Relaxed structures from a DFT study of Al on Ge's site at the coherent twin boundary on (111) in Ge (Fd-3m)

They can include metastable forms, forms that only their symmetry keeps from distorting, and reference structures, such as a clean host or a free molecule. Many lattices were held, and may come from another functional. Learned potentials proposed many of the starting structures, and made any amorphous part.

A periodic cell with the fault and a point defect at one site (1 Al and 239 Ge atoms, charge -1), relaxed in r2SCAN:
240
Lattice="12.0491 -6.9566 0 0 13.9131 0 0 0 32.8123" pbc="T T T"
Ge 0.001 0 0.003
Ge 4.017 0 0.003
Ge 2.009 3.477 0.003
Ge 10.038 -3.477 2.44
Ge 6.029 3.48 2.44
Ge 2.009 10.43 2.44
Ge 6.023 -3.477 2.455
Ge 0.009 0.004 2.462
Ge 4.009 0.004 2.462
Ge 8.03 0.001 2.456
Ge 2.009 3.468 2.462
Ge 10.044 3.48 2.456
Ge 0.001 6.953 2.456
Ge 4.017 6.953 2.456
Ge 8.037 6.957 2.456
Ge 8.033 -4.634 3.269
Ge 12.033 -4.628 3.281
Ge 6.02 -1.156 3.275
Ge 10.039 -1.161 3.269
Ge 4.035 2.329 3.28
Ge 8.035 2.322 3.269
Ge 2.009 5.79 3.275
Ge 6.029 5.796 3.269
Ge 10.048 5.8 3.275
Ge 0.004 9.273 3.269
Ge 4.015 9.273 3.269
Ge 2.009 12.734 3.28
Ge 2.009 -1.151 5.727
Ge 6.013 -1.153 5.734
Ge 10.034 -1.152 5.728
Ge 0.008 2.313 5.726
Ge 4.009 2.314 5.727
Ge 8.044 2.32 5.728
Ge 12.046 2.308 5.728
Ge 2.009 5.783 5.734
Ge 6.032 5.805 5.728
Ge 10.053 5.803 5.734
Ge 4.02 9.265 5.728
Ge 8.023 9.277 5.728
Ge 10.04 -5.776 6.528
Ge 8.026 -2.315 6.537
Ge 12.03 -2.329 6.528
Ge 6.027 1.181 6.528
Ge 10.042 1.159 6.54
Ge 4.037 4.628 6.528
Ge 8.041 4.642 6.537
Ge 2.009 8.107 6.537
Ge 6.026 8.116 6.54
Ge 0.019 11.582 6.529
Ge 3.999 11.582 6.528
Al 2.01 1.159 6.552
Ge 10.051 -5.789 9.013
Ge 4.006 -2.314 9.013
Ge 8.032 -2.318 9.018
Ge 2.009 1.16 9.021
Ge 6.016 1.167 9.013
Ge 10.042 1.159 9.021
Ge -0.001 4.625 9.013
Ge 4.019 4.626 9.013
Ge 8.036 4.639 9.018
Ge 2.009 8.114 9.018
Ge 6.025 8.116 9.021
Ge 0.013 11.599 9.013
Ge 8.038 -4.639 9.838
Ge 6.02 -1.156 9.831
Ge 10.045 -1.164 9.838
Ge 8.028 2.317 9.837
Ge 2.009 5.791 9.83
Ge 6.021 5.794 9.837
Ge 10.047 5.8 9.831
Ge 0.001 9.28 9.838
Ge 4.015 9.28 9.837
Ge 2.008 -1.144 9.86
Ge 0.014 2.31 9.86
Ge 4.003 2.311 9.86
Ge 8.034 -4.635 12.295
Ge 12.041 -4.632 12.307
Ge 6.023 -1.157 12.289
Ge 10.04 -1.16 12.295
Ge 4.027 2.325 12.307
Ge 8.034 2.321 12.295
Ge 2.01 5.794 12.289
Ge 6.028 5.797 12.295
Ge 10.045 5.8 12.289
Ge 0.003 9.275 12.295
Ge 4.016 9.275 12.295
Ge 2.01 12.744 12.307
Ge 6.024 -3.477 13.111
Ge 10.037 -3.475 13.125
Ge 0.002 0.001 13.117
Ge 4.016 0.001 13.117
Ge 8.032 0.001 13.111
Ge 2.009 3.477 13.117
Ge 6.03 3.482 13.125
Ge 10.043 3.48 13.111
Ge 0.001 6.955 13.111
Ge 4.016 6.955 13.111
Ge 8.035 6.957 13.111
Ge 2.009 10.429 13.125
Ge 6.025 -3.477 15.571
Ge 10.037 -3.475 15.58
Ge 0 0 15.574
Ge 4.019 0 15.574
Ge 8.033 0.001 15.571
Ge 2.009 3.48 15.574
Ge 6.03 3.482 15.58
Ge 10.043 3.48 15.571
Ge 0.001 6.956 15.571
Ge 4.017 6.956 15.571
Ge 8.035 6.958 15.571
Ge 2.009 10.43 15.581
Ge 10.041 -5.797 16.395
Ge 4.016 -2.319 16.395
Ge 8.029 -2.317 16.397
Ge 2.009 1.16 16.392
Ge 6.025 1.16 16.395
Ge 10.041 1.16 16.391
Ge 0 4.638 16.395
Ge 4.017 4.638 16.395
Ge 8.037 4.64 16.397
Ge 2.008 8.112 16.397
Ge 6.025 8.116 16.391
Ge 0 11.594 16.395
Ge 10.041 -5.797 18.853
Ge 4.017 -2.319 18.853
Ge 8.031 -2.317 18.855
Ge 2.008 1.16 18.851
Ge 6.025 1.16 18.853
Ge 10.041 1.16 18.85
Ge 0 4.639 18.853
Ge 4.017 4.639 18.853
Ge 8.035 4.639 18.855
Ge 2.008 8.114 18.855
Ge 6.025 8.116 18.85
Ge 0 11.594 18.853
Ge 8.032 -4.637 19.672
Ge 2.008 -1.16 19.671
Ge 6.023 -1.159 19.674
Ge 10.04 -1.159 19.672
Ge 0 2.319 19.671
Ge 4.016 2.319 19.671
Ge 8.033 2.319 19.672
Ge 2.008 5.796 19.674
Ge 6.025 5.798 19.672
Ge 10.042 5.798 19.674
Ge 0 9.275 19.672
Ge 4.016 9.275 19.672
Ge 8.033 -4.637 22.127
Ge 2.008 -1.159 22.127
Ge 6.024 -1.158 22.129
Ge 10.041 -1.159 22.127
Ge 0 2.32 22.127
Ge 4.016 2.319 22.127
Ge 8.033 2.319 22.127
Ge 2.008 5.797 22.129
Ge 6.025 5.798 22.127
Ge 10.041 5.798 22.129
Ge 0 9.276 22.127
Ge 4.016 9.276 22.127
Ge 6.024 -3.478 22.951
Ge 10.04 -3.478 22.951
Ge 0 0.001 22.951
Ge 4.015 0 22.951
Ge 8.032 0 22.952
Ge 2.007 3.477 22.951
Ge 6.024 3.478 22.951
Ge 10.04 3.478 22.952
Ge -0.001 6.956 22.951
Ge 4.016 6.957 22.952
Ge 8.032 6.957 22.951
Ge 2.007 10.435 22.951
Ge 6.023 -3.479 25.43
Ge 10.04 -3.478 25.43
Ge 0 0 25.429
Ge 4.014 0 25.429
Ge 8.032 0 25.43
Ge 2.007 3.477 25.429
Ge 6.023 3.478 25.43
Ge 10.04 3.478 25.43
Ge -0.001 6.956 25.43
Ge 4.016 6.956 25.43
Ge 8.031 6.957 25.43
Ge 2.007 10.435 25.43
Ge 8.032 -4.637 26.254
Ge 2.008 -1.159 26.254
Ge 6.023 -1.158 26.251
Ge 10.041 -1.159 26.254
Ge 0 2.319 26.254
Ge 4.016 2.319 26.255
Ge 8.033 2.319 26.254
Ge 2.008 5.796 26.252
Ge 6.024 5.798 26.254
Ge 10.042 5.798 26.251
Ge 0 9.276 26.254
Ge 4.016 9.276 26.254
Ge 8.032 -4.638 28.71
Ge 2.007 -1.16 28.71
Ge 6.022 -1.159 28.706
Ge 10.04 -1.16 28.71
Ge -0.001 2.318 28.71
Ge 4.015 2.318 28.71
Ge 8.032 2.318 28.71
Ge 2.007 5.794 28.706
Ge 6.024 5.796 28.71
Ge 10.042 5.798 28.706
Ge -0.001 9.275 28.71
Ge 4.015 9.275 28.71
Ge 10.041 -5.798 29.529
Ge 4.016 -2.319 29.529
Ge 8.029 -2.317 29.525
Ge 2.008 1.159 29.533
Ge 6.024 1.159 29.529
Ge 10.04 1.159 29.531
Ge 0 4.637 29.529
Ge 4.015 4.637 29.53
Ge 8.035 4.639 29.525
Ge 2.008 8.112 29.525
Ge 6.024 8.116 29.53
Ge -0.001 11.594 29.53
Ge 10.043 -5.797 31.988
Ge 4.015 -2.318 31.988
Ge 8.028 -2.317 31.982
Ge 2.008 1.159 31.992
Ge 6.023 1.159 31.988
Ge 10.041 1.159 31.99
Ge 0 4.635 31.988
Ge 4.016 4.635 31.988
Ge 8.038 4.64 31.982
Ge 2.008 8.11 31.982
Ge 6.024 8.115 31.99
Ge 0.001 11.595 31.988
Ge 6.023 -3.477 32.808
Ge 10.035 -3.475 32.799
Ge 8.031 0.001 32.809
Ge 6.032 3.482 32.798
Ge 10.043 3.479 32.809
Ge 0 6.954 32.808
Ge 4.017 6.954 32.809
Ge 8.035 6.958 32.809
Ge 2.009 10.427 32.799

A periodic cell with the fault and a point defect at one site (1 Al and 239 Ge atoms, charge -1), relaxed in r2SCAN:
240
Lattice="12.0491 -6.9566 0 0 13.9131 0 0 0 32.8123" pbc="T T T"
Ge 0.002 0.001 -0.002
Ge 8.032 0.001 -0.001
Ge 4.017 6.955 -0.001
Ge 4.017 0.017 2.439
Ge 2.024 3.47 2.439
Ge 6.01 3.47 2.439
Ge 6.024 -3.472 2.456
Ge 10.047 -3.481 2.457
Ge 0.004 0.002 2.459
Ge 8.03 0.002 2.459
Ge 10.035 3.476 2.457
Ge 0.006 6.952 2.456
Ge 4.017 6.953 2.459
Ge 8.029 6.953 2.457
Ge 2.009 10.441 2.457
Ge 8.034 -4.637 3.267
Ge 2.017 -1.153 3.276
Ge 6.018 -1.152 3.276
Ge 10.042 -1.159 3.271
Ge 0.011 2.323 3.276
Ge 4.017 2.32 3.279
Ge 8.024 2.323 3.276
Ge 2.011 5.787 3.276
Ge 6.024 5.788 3.277
Ge 10.042 5.797 3.272
Ge 0.001 9.275 3.267
Ge 4.018 9.276 3.271
Ge 12.047 -4.659 5.738
Ge 8.033 -4.638 5.724
Ge 6.044 -1.151 5.738
Ge 10.049 -1.164 5.73
Al 4.017 2.319 5.732
Ge 8.035 2.298 5.738
Ge 2.026 5.809 5.738
Ge 6.008 5.81 5.738
Ge 10.033 5.793 5.73
Ge 0 9.275 5.724
Ge 4.017 9.285 5.73
Ge 1.989 12.762 5.738
Ge 4.017 -2.304 6.535
Ge 8.04 -2.327 6.537
Ge 2.012 1.161 6.542
Ge 6.022 1.162 6.542
Ge 10.053 1.158 6.538
Ge 0.014 4.631 6.535
Ge 4.018 4.635 6.541
Ge 8.022 4.631 6.535
Ge 12.043 4.628 6.538
Ge 2.005 8.127 6.537
Ge 6.03 8.127 6.538
Ge 10.03 8.115 6.537
Ge 10.041 -5.796 9.019
Ge 4.017 -2.314 9.017
Ge 8.034 -2.319 9.019
Ge 1.995 1.152 9.011
Ge 6.039 1.153 9.011
Ge 10.043 1.16 9.019
Ge 0.004 4.636 9.018
Ge 8.03 4.636 9.017
Ge 4.017 4.654 9.011
Ge 2.008 8.117 9.018
Ge 6.026 8.117 9.019
Ge 0.001 11.594 9.019
Ge 8.033 -4.637 9.842
Ge 2.007 -1.158 9.845
Ge 6.026 -1.158 9.845
Ge 10.043 -1.161 9.838
Ge 0 2.317 9.845
Ge 4.016 2.319 9.82
Ge 8.032 2.317 9.845
Ge 2.01 5.798 9.845
Ge 6.023 5.798 9.846
Ge 10.038 5.796 9.838
Ge 0 9.275 9.842
Ge 4.016 9.278 9.838
Ge 8.034 -4.637 12.298
Ge 12.047 -4.635 12.299
Ge 6.025 -1.162 12.298
Ge 10.041 -1.159 12.295
Ge 4.017 2.319 12.278
Ge 8.036 2.322 12.299
Ge 2.006 5.799 12.299
Ge 6.029 5.799 12.299
Ge 10.042 5.798 12.295
Ge 0.001 9.276 12.298
Ge 4.017 9.275 12.295
Ge 2.01 12.751 12.299
Ge 10.04 -3.477 13.118
Ge 0.001 0.001 13.114
Ge 4.016 0.003 13.111
Ge 8.032 0.001 13.114
Ge 12.047 0.001 13.118
Ge 2.011 3.477 13.111
Ge 6.022 3.477 13.112
Ge 10.042 3.48 13.118
Ge 4.017 6.956 13.114
Ge 8.035 6.957 13.118
Ge 2.009 10.433 13.118
Ge 6.024 10.433 13.118
Ge 6.025 -3.479 15.575
Ge 10.04 -3.477 15.576
Ge 0.001 0.001 15.573
Ge 4.017 0.001 15.57
Ge 8.033 0.001 15.573
Ge 2.009 3.479 15.57
Ge 6.024 3.479 15.571
Ge 10.043 3.48 15.576
Ge -0.001 6.958 15.575
Ge 4.017 6.957 15.573
Ge 8.035 6.958 15.576
Ge 2.009 10.434 15.576
Ge 10.042 -5.796 16.395
Ge 4.016 -2.318 16.393
Ge 8.032 -2.318 16.395
Ge 2.009 1.16 16.393
Ge 6.024 1.16 16.393
Ge 10.04 1.16 16.395
Ge 0 4.637 16.393
Ge 4.016 4.637 16.393
Ge 8.032 4.638 16.393
Ge 2.008 8.115 16.395
Ge 6.024 8.115 16.395
Ge 0.001 11.595 16.395
Ge 10.042 -5.797 18.853
Ge 4.016 -2.318 18.851
Ge 8.032 -2.318 18.853
Ge 2.008 1.16 18.851
Ge 6.024 1.16 18.851
Ge 10.04 1.16 18.853
Ge 0 4.638 18.851
Ge 4.016 4.638 18.851
Ge 8.033 4.638 18.851
Ge 2.008 8.116 18.853
Ge 6.024 8.116 18.853
Ge 0.001 11.595 18.853
Ge 8.032 -4.638 19.672
Ge 2.008 -1.159 19.672
Ge 6.023 -1.159 19.672
Ge 10.041 -1.16 19.672
Ge 0 2.319 19.672
Ge 4.016 2.319 19.671
Ge 8.032 2.319 19.672
Ge 2.008 5.796 19.672
Ge 6.024 5.796 19.672
Ge 10.04 5.797 19.672
Ge -0.001 9.275 19.672
Ge 4.016 9.276 19.671
Ge 8.033 -4.637 22.127
Ge 2.009 -1.159 22.127
Ge 6.024 -1.159 22.127
Ge 10.041 -1.159 22.127
Ge 0 2.32 22.127
Ge 4.016 2.319 22.127
Ge 8.033 2.32 22.127
Ge 2.008 5.797 22.127
Ge 6.025 5.797 22.127
Ge 10.041 5.797 22.127
Ge 0 9.276 22.127
Ge 4.016 9.276 22.127
Ge 0 0 22.949
Ge 8.032 0 22.949
Ge 4.016 6.956 22.949
Ge 6.024 -3.478 22.95
Ge 10.04 -3.478 22.951
Ge 4.016 0 22.952
Ge 2.008 3.478 22.952
Ge 6.024 3.478 22.951
Ge 10.04 3.478 22.951
Ge -0.001 6.957 22.951
Ge 8.032 6.957 22.951
Ge 2.007 10.435 22.951
Ge 6.024 -3.479 25.429
Ge 10.04 -3.478 25.43
Ge 0 0 25.427
Ge 4.016 0 25.431
Ge 8.031 0 25.427
Ge 2.008 3.478 25.431
Ge 6.024 3.478 25.43
Ge 10.04 3.478 25.43
Ge -0.001 6.957 25.429
Ge 4.015 6.955 25.427
Ge 8.032 6.957 25.43
Ge 2.007 10.434 25.43
Ge 8.033 -4.637 26.254
Ge 2.008 -1.159 26.253
Ge 6.025 -1.159 26.253
Ge 10.039 -1.158 26.251
Ge 0 2.319 26.253
Ge 4.016 2.319 26.255
Ge 8.033 2.319 26.253
Ge 2.008 5.798 26.253
Ge 6.024 5.798 26.253
Ge 10.043 5.799 26.251
Ge 0 9.276 26.254
Ge 4.016 9.274 26.251
Ge 8.032 -4.638 28.711
Ge 2.008 -1.16 28.709
Ge 6.024 -1.16 28.709
Ge 10.037 -1.158 28.706
Ge -0.001 2.318 28.709
Ge 4.016 2.318 28.712
Ge 8.032 2.318 28.709
Ge 2.007 5.797 28.709
Ge 6.024 5.796 28.709
Ge 10.043 5.798 28.706
Ge -0.001 9.275 28.711
Ge 4.016 9.271 28.706
Ge 10.041 -5.797 29.53
Ge 8.032 -2.319 29.53
Ge 12.045 -2.317 29.523
Ge 2.007 1.159 29.53
Ge 6.025 1.159 29.53
Ge 10.04 1.16 29.53
Ge 4.016 4.638 29.53
Ge 8.037 4.64 29.523
Ge 2.008 8.115 29.53
Ge 6.024 8.115 29.53
Ge 0 11.594 29.531
Ge 4.016 11.589 29.523
Ge 10.042 -5.797 31.99
Ge 8.032 -2.318 31.99
Ge 12.045 -2.317 31.978
Ge 2.01 1.16 31.989
Ge 6.023 1.16 31.989
Ge 10.04 1.16 31.99
Ge 4.016 4.636 31.989
Ge 8.037 4.64 31.978
Ge 2.008 8.114 31.99
Ge 6.025 8.114 31.99
Ge 0.001 11.594 31.99
Ge 4.016 11.589 31.978
Ge 6.024 -3.479 32.808
Ge 10.042 -3.477 32.809
Ge 4.017 -0.011 32.801
Ge 1.999 3.484 32.8
Ge 6.035 3.484 32.8
Ge 10.041 3.48 32.809
Ge -0.001 6.956 32.808
Ge 8.035 6.956 32.809
Ge 2.01 10.434 32.809

A periodic cell with the fault and a point defect at one site (1 Al and 239 Ge atoms, charge -1), relaxed in r2SCAN:
240
Lattice="12.0491 -6.9566 0 0 13.9131 0 0 0 32.8123" pbc="T T T"
Ge 0.006 0.003 -0.003
Ge 4.017 -0.021 0.003
Ge 8.028 0.003 -0.002
Ge 1.991 3.489 0.003
Ge 6.043 3.489 0.002
Ge 4.017 6.951 -0.002
Ge 10.033 -3.477 2.455
Ge 0.011 0.006 2.459
Ge 4.017 0.008 2.451
Ge 8.023 0.006 2.459
Ge 12.044 0.007 2.455
Ge 2.016 3.474 2.452
Ge 6.019 3.474 2.451
Ge 10.051 3.479 2.455
Ge 4.017 6.944 2.459
Ge 8.039 6.964 2.455
Ge 2.005 10.426 2.455
Ge 6.028 10.426 2.455
Ge 8.034 -4.637 3.261
Ge 2.026 -1.17 3.251
Ge 6.009 -1.17 3.251
Ge 10.035 -1.155 3.261
Ge 0 2.339 3.251
Al 4.018 2.319 3.264
Ge 8.035 2.339 3.251
Ge 1.992 5.788 3.251
Ge 6.043 5.788 3.251
Ge 10.049 5.801 3.261
Ge 0.001 9.276 3.262
Ge 4.017 9.268 3.261
Ge 8.033 -4.638 5.719
Ge 10.042 -1.16 5.72
Ge 2.01 -1.149 5.713
Ge 6.023 -1.149 5.713
Ge 0.01 2.315 5.713
Ge 4.017 2.319 5.714
Ge 8.023 2.315 5.713
Ge 2.017 5.79 5.713
Ge 6.017 5.79 5.713
Ge 10.041 5.796 5.719
Ge 0.001 9.275 5.719
Ge 4.017 9.276 5.72
Ge 10.047 -5.794 6.536
Ge 4.017 -2.314 6.535
Ge 8.029 -2.316 6.535
Ge 10.037 1.163 6.536
Ge 0.005 4.636 6.535
Ge 8.03 4.636 6.535
Ge 2.009 8.11 6.536
Ge 6.026 8.11 6.536
Ge 0.007 11.598 6.536
Ge 2.024 1.168 6.556
Ge 6.011 1.168 6.555
Ge 4.018 4.621 6.556
Ge 10.042 -5.797 9.016
Ge 4.017 -2.317 9.016
Ge 8.034 -2.318 9.016
Ge 2.002 1.155 9.027
Ge 6.033 1.155 9.027
Ge 10.042 1.16 9.017
Ge 0.003 4.637 9.016
Ge 4.018 4.647 9.027
Ge 8.033 4.637 9.017
Ge 2.009 8.116 9.016
Ge 6.026 8.116 9.017
Ge 0.001 11.595 9.017
Ge 8.033 -4.638 9.839
Ge 12.047 -4.637 9.846
Ge 6.025 -1.162 9.846
Ge 10.042 -1.16 9.839
Ge 4.017 2.318 9.837
Ge 8.035 2.319 9.846
Ge 2.007 5.799 9.846
Ge 6.027 5.799 9.847
Ge 10.04 5.797 9.839
Ge 0 9.275 9.839
Ge 4.017 9.276 9.839
Ge 2.008 12.751 9.847
Ge 8.034 -4.637 12.296
Ge 2.01 -1.162 12.3
Ge 6.025 -1.162 12.3
Ge 10.042 -1.159 12.296
Ge -0.001 2.321 12.3
Ge 4.017 2.319 12.292
Ge 8.036 2.321 12.3
Ge 2.007 5.799 12.3
Ge 6.029 5.799 12.301
Ge 10.042 5.798 12.296
Ge 0.001 9.276 12.296
Ge 4.017 9.275 12.296
Ge 10.04 -3.477 13.119
Ge 0.001 0 13.116
Ge 4.017 0.001 13.116
Ge 8.033 0 13.116
Ge 12.048 0.001 13.118
Ge 2.01 3.478 13.116
Ge 6.024 3.478 13.116
Ge 10.043 3.479 13.119
Ge 4.017 6.956 13.116
Ge 8.035 6.958 13.119
Ge 2.009 10.433 13.119
Ge 6.025 10.433 13.118
Ge 6.025 -3.479 15.576
Ge 10.041 -3.477 15.576
Ge 0.001 0 15.574
Ge 4.017 0 15.574
Ge 8.034 0 15.575
Ge 2.009 3.479 15.574
Ge 6.025 3.478 15.574
Ge 10.043 3.479 15.576
Ge 0 6.958 15.576
Ge 4.017 6.957 15.575
Ge 8.035 6.958 15.576
Ge 2.009 10.434 15.576
Ge 10.042 -5.797 16.396
Ge 4.017 -2.319 16.395
Ge 8.032 -2.319 16.396
Ge 2.008 1.159 16.395
Ge 6.025 1.159 16.395
Ge 10.04 1.16 16.396
Ge 0 4.638 16.394
Ge 4.017 4.638 16.395
Ge 8.033 4.638 16.395
Ge 2.008 8.115 16.396
Ge 6.025 8.115 16.396
Ge 0.001 11.595 16.396
Ge 10.041 -5.797 18.854
Ge 4.017 -2.319 18.853
Ge 8.033 -2.318 18.854
Ge 2.008 1.16 18.853
Ge 6.025 1.159 18.853
Ge 10.041 1.16 18.854
Ge 0 4.638 18.853
Ge 4.017 4.638 18.853
Ge 8.033 4.638 18.853
Ge 2.008 8.116 18.854
Ge 6.025 8.116 18.854
Ge 0.001 11.595 18.854
Ge 8.032 -4.638 19.673
Ge 2.008 -1.16 19.673
Ge 6.023 -1.16 19.673
Ge 10.041 -1.16 19.673
Ge 0 2.319 19.673
Ge 4.016 2.319 19.672
Ge 8.032 2.319 19.673
Ge 2.007 5.796 19.673
Ge 6.024 5.796 19.673
Ge 10.04 5.797 19.673
Ge 0 9.275 19.673
Ge 4.016 9.275 19.673
Ge 8.033 -4.637 22.129
Ge 2.009 -1.159 22.128
Ge 6.024 -1.159 22.128
Ge 10.041 -1.159 22.129
Ge 0 2.32 22.128
Ge 4.016 2.319 22.128
Ge 8.032 2.32 22.128
Ge 2.008 5.797 22.128
Ge 6.025 5.797 22.128
Ge 10.041 5.797 22.129
Ge 0 9.276 22.129
Ge 4.016 9.276 22.129
Ge 0 0 22.949
Ge 8.031 0 22.95
Ge 4.016 6.956 22.95
Ge 6.024 -3.478 22.952
Ge 10.04 -3.479 22.952
Ge 4.016 0 22.953
Ge 2.008 3.478 22.953
Ge 6.023 3.478 22.952
Ge 10.04 3.478 22.952
Ge 0 6.956 22.952
Ge 8.032 6.956 22.952
Ge 2.007 10.435 22.953
Ge 6.023 -3.478 25.431
Ge 10.04 -3.479 25.431
Ge 0 0.001 25.427
Ge 4.015 0 25.432
Ge 8.03 0 25.428
Ge 2.007 3.478 25.432
Ge 6.023 3.478 25.431
Ge 10.04 3.478 25.431
Ge -0.001 6.956 25.431
Ge 4.015 6.955 25.428
Ge 8.031 6.956 25.431
Ge 2.007 10.435 25.431
Ge 8.032 -4.638 26.256
Ge 2.008 -1.159 26.255
Ge 6.024 -1.158 26.255
Ge 10.038 -1.158 26.251
Ge 0 2.319 26.255
Ge 4.016 2.319 26.258
Ge 8.032 2.319 26.255
Ge 2.009 5.797 26.255
Ge 6.024 5.797 26.255
Ge 10.043 5.799 26.251
Ge -0.001 9.276 26.256
Ge 4.016 9.273 26.251
Ge 8.031 -4.638 28.712
Ge 2.008 -1.158 28.711
Ge 6.022 -1.159 28.711
Ge 10.035 -1.157 28.705
Ge 0.001 2.319 28.711
Ge 4.015 2.318 28.714
Ge 8.03 2.319 28.711
Ge 12.048 2.318 28.712
Ge 2.008 5.795 28.711
Ge 6.023 5.795 28.711
Ge 10.044 5.799 28.705
Ge 4.015 9.269 28.705
Ge 10.042 -5.796 29.53
Ge 8.03 -2.318 29.53
Ge 12.042 -2.315 29.521
Ge 2.008 1.16 29.538
Ge 6.024 1.16 29.537
Ge 10.039 1.16 29.531
Ge 4.016 4.637 29.538
Ge 8.039 4.641 29.52
Ge 2.008 8.114 29.531
Ge 6.024 8.114 29.53
Ge 0.001 11.595 29.531
Ge 4.016 11.587 29.52
Ge 10.043 -5.796 31.99
Ge 8.03 -2.318 31.99
Ge 12.045 -2.317 31.974
Ge 2.017 1.164 31.997
Ge 6.016 1.164 31.997
Ge 10.038 1.161 31.99
Ge 4.016 4.628 31.997
Ge 8.036 4.64 31.974
Ge 2.008 8.113 31.99
Ge 6.024 8.113 31.99
Ge 0.002 11.596 31.99
Ge 4.016 11.59 31.974
Ge 10.041 -3.475 32.806
Ge 12.046 -0.001 32.806
Ge 10.042 3.482 32.806
Ge 8.036 6.955 32.806
Ge 2.011 10.433 32.806
Ge 6.022 10.433 32.805
